Relaxed structures: Pnma Co2Si(101) on Pnma LaScO3(100)

3 cells of Co2Si(101) on 2 of LaScO3(100), with [10-1] along [010]; the film is strained by +3.3% and −4.6% in the plane and +1.0% along its normal. The learned potential PET-MAD placed the film on the substrate, for up to three pairs of terminations. DFT then relaxed up to 6 Å on each side of the interface, with the rest of the substrate held and the rest of the film rigid, and the same atoms of each slab alone.

The strained slab of Pnma Co2Si(101) alone (72 Co and 36 Si atoms), relaxed in r2SCAN+rVV10:
108
Lattice="0 8.0829 0 -11.3448 0 0 0 0 25.6" pbc="T T F"
Si -10.352 6.897 7.122
Si -6.57 6.897 7.122
Si -2.788 6.897 7.122
Co -10.351 3.955 7.343
Co -6.571 3.955 7.343
Co -2.788 3.955 7.343
Co -8.461 5.669 7.347
Co -4.679 5.669 7.348
Co -0.897 5.669 7.348
Co -8.461 0.111 7.544
Co -4.679 0.111 7.544
Co -0.898 0.111 7.544
Si -10.352 1.726 7.838
Si -6.57 1.726 7.838
Si -2.789 1.726 7.839
Si -8.461 3.867 8.664
Si -4.679 3.866 8.662
Si -0.898 3.866 8.663
Co -10.351 5.546 9.058
Co -6.57 5.546 9.058
Co -2.788 5.546 9.058
Co -8.461 1.681 9.309
Co -4.679 1.681 9.309
Co -0.898 1.681 9.309
Co -10.352 8.077 9.325
Co -6.57 8.077 9.324
Co -2.789 8.077 9.324
Si -8.461 6.816 9.408
Si -4.679 6.816 9.408
Si -0.898 6.816 9.408
Co -10.352 3.242 9.829
Co -6.57 3.242 9.829
Co -2.789 3.242 9.829
Co -8.461 4.929 10.713
Co -4.679 4.928 10.712
Co -0.898 4.928 10.713
Si -10.352 1.38 11.101
Si -6.57 1.38 11.101
Si -2.788 1.38 11.101
Co -8.461 0.117 11.226
Co -4.679 0.117 11.226
Co -0.898 0.117 11.226
Co -10.352 6.509 11.252
Co -6.57 6.509 11.252
Co -2.789 6.509 11.252
Co -8.461 2.633 11.536
Co -4.679 2.633 11.536
Co -0.898 2.633 11.536
Si -10.352 4.298 11.859
Si -6.57 4.298 11.859
Si -2.789 4.298 11.859
Si -8.461 6.472 12.666
Si -4.679 6.472 12.666
Si -0.898 6.472 12.666
Co -10.352 0.057 12.995
Co -6.57 0.057 12.995
Co -2.788 0.057 12.995
Co -10.352 2.57 13.318
Co -6.57 2.57 13.318
Co -2.789 2.57 13.318
Co -8.461 4.274 13.276
Co -4.679 4.274 13.276
Co -0.897 4.274 13.276
Si -8.461 1.309 13.437
Si -4.679 1.309 13.437
Si -0.897 1.309 13.437
Co -10.351 5.847 13.816
Co -6.57 5.847 13.816
Co -2.788 5.847 13.816
Co -8.462 7.487 14.672
Co -4.68 7.487 14.672
Co -0.898 7.487 14.672
Si -10.352 3.976 15.126
Si -6.571 3.976 15.126
Si -2.789 3.976 15.126
Co -10.353 1.031 15.213
Co -6.571 1.031 15.213
Co -2.79 1.031 15.213
Co -8.463 2.736 15.214
Co -4.681 2.736 15.214
Co -0.899 2.736 15.214
Co -8.462 5.219 15.522
Co -4.68 5.219 15.522
Co -0.898 5.219 15.522
Si -10.352 6.88 15.842
Si -6.57 6.88 15.842
Si -2.789 6.88 15.842
Si -8.46 0.889 16.51
Si -4.679 0.889 16.51
Si -0.897 0.889 16.51
Co -10.353 2.603 17.039
Co -6.571 2.603 17.039
Co -2.789 2.603 17.039
Co -10.352 5.14 17.224
Co -6.571 5.14 17.224
Co -2.789 5.14 17.224
Co -8.461 6.825 17.255
Co -4.679 6.825 17.255
Co -0.898 6.825 17.255
Si -8.461 3.917 17.491
Si -4.679 3.917 17.491
Si -0.898 3.917 17.491
Co -10.351 0.26 17.64
Co -6.57 0.26 17.64
Co -2.788 0.26 17.64
Co -8.46 1.851 18.414
Co -4.679 1.851 18.414
Co -0.897 1.851 18.414
